Relaxed structures: Im-3m Ra(110) on Pm-3m BaSnO3(110)

4 cells of Ra(110) on 3 of BaSnO3(110), with [1-10] along [1-11]; the film is strained by −2.8% and −2.8% in the plane and +0.5% along its normal. The learned potential PET-MAD placed the film on the substrate, for up to three pairs of terminations. DFT then relaxed up to 6 Å on each side of the interface, with the rest of the substrate held and the rest of the film rigid, and the same atoms of each slab alone.

The interface (Ba21O63Ra16Sn21), relaxed in r2SCAN+rVV10:
121
Lattice="4.1233 5.8312 0 -8.2465 5.8312 0 0 0 48" pbc="T T F"
O -6.184 4.471 7.343
O -2.061 4.47 7.343
O 2.063 4.471 7.343
Ba -4.122 5.684 8.352
Ba 0.001 5.684 8.352
Ba -4.122 11.515 8.352
O 0.001 2.621 8.495
O -4.122 8.452 8.495
O 0.001 8.452 8.495
Sn -2.06 2.974 8.592
Sn 2.063 2.974 8.592
Sn -2.06 8.805 8.592
O -6.185 7.136 9.791
O -2.061 7.136 9.791
O 2.062 7.136 9.791
O -2.065 4.23 10.164
O 2.058 4.23 10.164
O -2.065 10.061 10.164
O -0.001 0.017 11.422
Sn -6.185 5.826 11.427
O -4.124 5.848 11.422
Sn -2.062 5.826 11.427
O -0.001 5.848 11.422
Sn 2.061 5.826 11.427
Ba -0.002 2.889 11.473
Ba -4.126 8.72 11.473
Ba -0.003 8.72 11.473
O -2.062 1.458 12.895
O -6.185 4.373 12.895
O -2.062 4.373 12.895
O 2.062 4.373 12.895
O -6.185 7.289 12.895
O -2.062 7.289 12.895
Ba 0 0 14.353
O -4.123 2.916 14.353
Sn -2.062 2.916 14.353
O 0 2.916 14.353
Sn 2.062 2.916 14.353
Ba -4.123 5.831 14.353
Ba 0 5.831 14.353
O -4.123 8.747 14.353
Sn -2.062 8.747 14.353
O -2.062 1.458 15.811
O -6.185 4.373 15.811
O -2.062 4.373 15.811
O 2.062 4.373 15.811
O -6.185 7.289 15.811
O -2.062 7.289 15.811
O 0 0 17.269
Ba -4.123 2.916 17.269
Ba 0 2.916 17.269
Sn -6.185 5.831 17.269
O -4.123 5.831 17.269
Sn -2.062 5.831 17.269
O 0 5.831 17.269
Sn 2.062 5.831 17.269
Ba -4.123 8.747 17.269
O -2.062 1.458 18.727
O -6.185 4.373 18.727
O -2.062 4.373 18.727
O 2.062 4.373 18.727
O -6.185 7.289 18.727
O -2.062 7.289 18.727
Ba 0 0 20.184
O -4.123 2.916 20.184
Sn -2.062 2.916 20.184
O 0 2.916 20.184
Sn 2.062 2.916 20.184
Ba -4.123 5.831 20.184
Ba 0 5.831 20.184
O -4.123 8.747 20.184
Sn -2.062 8.747 20.184
O -2.062 1.458 21.642
O -6.185 4.373 21.642
O -2.062 4.373 21.642
O 2.062 4.373 21.642
O -6.185 7.289 21.642
O -2.062 7.289 21.642
Ba -0.01 2.924 23.007
Ba -4.109 2.906 23.113
Sn -6.192 5.807 23.093
Sn -2.034 5.829 23.092
O 0.015 5.928 23.08
Sn 2.062 5.852 23.111
Ba -4.141 8.728 23.064
O -4.128 11.565 23.117
O -4.119 5.812 23.152
O -1.873 4.332 24.523
O -1.902 1.487 24.591
O 1.878 4.466 24.631
O -2.051 7.228 24.604
O -6.341 7.253 24.578
O -2.022 10.164 24.606
O -4.299 8.765 25.83
Ba -4.113 5.731 25.935
Sn 1.949 2.952 26.026
Ba -8.13 5.781 25.961
O -4.003 2.851 26.125
Sn -2.006 2.978 26.089
Ba -0.008 5.986 26.07
Sn -2.211 8.685 26.074
O -2.052 4.585 27.343
O -1.231 1.709 27.417
O -5.929 5.565 27.778
O 0.292 6.505 28.849
Ra -0.46 8.985 28.913
Ra -5.435 7.241 29.445
Ra 2.685 6.122 29.468
Ra -1.011 4.591 29.641
Ra -3.307 10.051 33.265
Ra 0.748 7.182 33.415
Ra 0.781 2.759 33.467
Ra -3.343 5.684 33.465
Ra -1.293 4.203 37.044
Ra 2.83 5.661 37.044
Ra -5.416 7.119 37.044
Ra -1.293 8.577 37.044
Ra 0.751 2.719 40.871
Ra -3.373 5.635 40.871
Ra 0.751 7.092 40.871
Ra -3.373 10.008 40.871

The strained slab of Im-3m Ra(110) alone (Ra16), relaxed in r2SCAN+rVV10:
16
Lattice="4.1233 5.8312 0 -8.2465 5.8312 0 0 0 25.6" pbc="T T F"
Ra -1.461 3.59 7.245
Ra 2.663 5.046 7.234
Ra -5.583 6.503 7.233
Ra -1.46 7.96 7.232
Ra 0.913 2.562 10.924
Ra -3.213 5.481 10.926
Ra 0.911 6.936 10.92
Ra -3.21 9.85 10.922
Ra -1.152 4.008 14.651
Ra 2.971 5.466 14.651
Ra -5.275 6.924 14.651
Ra -1.152 8.381 14.651
Ra 0.892 2.524 18.478
Ra -3.231 5.439 18.478
Ra 0.892 6.897 18.478
Ra -3.232 9.813 18.478
